Relaxed structures from a DFT study of O on N's site next to a vacancy of Ga in GaN (P63mc)

They can include metastable forms, forms that only their symmetry keeps from distorting, and reference structures, such as a clean host or a free molecule. Many lattices were held, and may come from another functional. Learned potentials proposed many of the starting structures, and made any amorphous part.

A supercell with the defect (77 Ga, 77 N and 1 O atoms, charge -1, net moment 1 μB), relaxed in HSE06:
155
Lattice="11.1438 -2.7574 5.1846 -1.592 -8.2721 10.3692 6.3679 -5.5148 -10.3692" pbc="T T T"
N 7.965 -6.432 -8.406
Ga 6.363 -7.353 -7.787
N 9.553 -7.351 -5.824
N 12.737 -7.357 -5.828
N 6.373 -7.342 -5.825
N 4.77 -4.595 -5.826
Ga 6.37 -9.183 -5.184
Ga 4.774 -6.435 -5.189
Ga 7.961 -6.432 -5.191
Ga 11.15 -6.438 -5.197
N 6.37 -9.187 -3.227
N 9.552 -9.189 -3.228
N 12.732 -9.189 -3.224
N 15.918 -9.193 -3.244
N 4.775 -6.433 -3.231
N 7.959 -6.435 -3.232
N 11.141 -6.435 -3.244
N 3.182 -3.676 -3.229
N 6.361 -3.674 -3.233
Ga 4.773 -10.121 -2.6
Ga 7.958 -10.11 -2.593
Ga 11.144 -10.111 -2.59
Ga 14.332 -10.115 -2.6
Ga 6.364 -7.355 -2.591
Ga 12.731 -7.35 -2.591
Ga 15.914 -7.359 -2.604
Ga 9.553 -7.349 -2.602
Ga 4.772 -4.596 -2.59
Ga 7.951 -4.594 -2.623
O 7.734 -4.733 -0.738
N 11.367 -4.718 -0.724
N 6.369 -12.868 -0.631
N 4.772 -10.113 -0.638
N 7.957 -10.111 -0.636
N 11.133 -10.099 -0.635
N 14.329 -10.112 -0.641
N 3.18 -7.356 -0.64
N 6.354 -7.37 -0.637
N 12.733 -7.361 -0.635
N 9.536 -7.336 -0.644
N 4.76 -4.597 -0.636
N 3.193 -1.838 -0.631
Ga 4.766 -11.954 -0.004
Ga 7.958 -11.954 0
Ga 14.329 -11.965 -0.011
Ga 11.142 -11.946 0.003
Ga 6.357 -9.203 0
Ga 9.542 -9.188 0
Ga 12.739 -9.201 -0.002
Ga 7.941 -6.461 0.009
Ga 11.129 -6.467 0.037
Ga 4.769 -6.436 -0.002
Ga 14.322 -6.43 0
Ga 3.175 -3.676 0.003
Ga 6.348 -3.666 0.004
Ga 1.595 -0.922 0.005
N 7.951 -6.432 1.94
N 6.373 -3.687 1.939
N 9.557 -14.709 1.956
N 4.775 -11.949 1.958
N 7.96 -11.949 1.955
N 11.14 -11.945 1.958
N 14.328 -11.949 1.951
N 3.18 -9.191 1.953
N 6.364 -9.193 1.954
N 9.547 -9.185 1.952
N 12.737 -9.193 1.953
N 1.594 -6.434 1.955
N 4.772 -6.436 1.952
N 11.146 -6.444 1.967
N 3.185 -3.678 1.957
N 9.563 -3.696 2.084
Ga 6.367 -12.867 2.593
Ga 9.553 -12.869 2.591
Ga 12.739 -12.88 2.582
Ga 4.771 -10.112 2.59
Ga 7.958 -10.11 2.591
Ga 11.142 -10.107 2.588
Ga 14.327 -10.117 2.588
Ga 3.182 -7.353 2.594
Ga 12.735 -7.354 2.598
Ga 6.367 -7.349 2.591
Ga 9.545 -7.343 2.597
Ga 1.591 -4.595 2.596
Ga 4.784 -4.596 2.59
Ga 8.006 -4.574 2.575
Ga 11.114 -4.576 2.584
Ga 3.188 -1.839 2.591
Ga 6.387 -1.843 2.582
N 6.367 -12.862 4.55
N 9.549 -12.865 4.548
N 12.732 -12.866 4.542
N 1.6 -10.104 4.55
N 4.775 -10.11 4.542
N 7.96 -10.11 4.542
N 11.144 -10.106 4.538
N 6.367 -7.355 4.541
N 9.547 -7.35 4.545
N 3.187 -7.349 4.549
N 4.776 -4.594 4.545
N 14.326 -15.61 4.555
N 12.734 -7.358 4.55
N 1.599 -4.588 4.55
N 7.94 -4.61 4.563
N 11.169 -4.609 4.571
Ga 9.553 -3.678 5.138
Ga 12.742 -14.708 5.178
Ga 14.324 -11.953 5.18
Ga 4.768 -11.947 5.178
Ga 7.956 -11.942 5.188
Ga 11.147 -11.943 5.172
Ga 3.191 -9.187 5.188
Ga 6.368 -9.19 5.184
Ga 9.552 -9.187 5.184
Ga 12.734 -9.193 5.186
Ga 1.591 -6.425 5.187
Ga 4.78 -6.433 5.186
Ga 7.955 -6.434 5.194
Ga 11.142 -6.434 5.192
Ga 3.188 -3.675 5.184
Ga 6.372 -3.681 5.187
N 12.728 -14.702 7.142
N 7.945 -11.948 7.149
N 11.144 -11.941 7.123
N 3.185 -9.191 7.141
N 6.359 -9.191 7.119
N 9.561 -9.193 7.119
N 1.594 -6.432 7.143
N 4.777 -6.433 7.14
N 7.959 -6.444 7.148
N 11.143 -6.439 7.146
Ga 9.538 -12.854 7.733
Ga 12.728 -12.864 7.778
Ga 1.592 -10.108 7.784
Ga 4.784 -10.104 7.774
Ga 7.961 -10.095 7.832
Ga 11.137 -10.105 7.778
Ga 3.185 -7.351 7.778
Ga 6.369 -7.365 7.793
Ga 9.551 -7.367 7.793
Ga -0.01 -7.348 7.781
N 4.786 -10.123 9.725
N 11.155 -10.096 9.73
N 7.971 -9.985 9.682
N 3.183 -7.355 9.733
N 6.346 -7.336 9.739
N 9.575 -7.331 9.739
Ga 11.168 -11.903 10.402
Ga 3.199 -9.196 10.369
Ga 6.42 -9.225 10.361
Ga 9.514 -9.214 10.363
N 11.154 -11.946 12.337
N 6.368 -9.19 12.323
N 9.559 -9.187 12.327
Ga 7.966 -10.163 12.915
